Relaxed structures from a DFT study of the gas-phase oxidative addition IrCl(CO)2 + SiH2Cl2 → IrH(SiHCl2)Cl(CO)2

They can include metastable forms and fragments. Learned potentials proposed many of the starting structures.

A free molecule (2 C, 3 Cl, 2 H, 1 Ir, 2 O and 1 Si atoms, singlet), relaxed in ωB97X-D3(BJ):
11
pbc="F F F"
Ir -0.345 -0.659 -0.544
C -1.945 -0.632 0.577
O -2.873 -0.612 1.219
C 1.227 -0.644 -1.68
O 2.145 -0.61 -2.339
Cl -0.372 -2.994 -0.534
Cl 1.586 0.14 2.219
Si 0.572 1.046 0.683
H 1.551 1.895 -0.024
Cl -0.798 2.311 1.542
H -0.745 0.76 -1.119
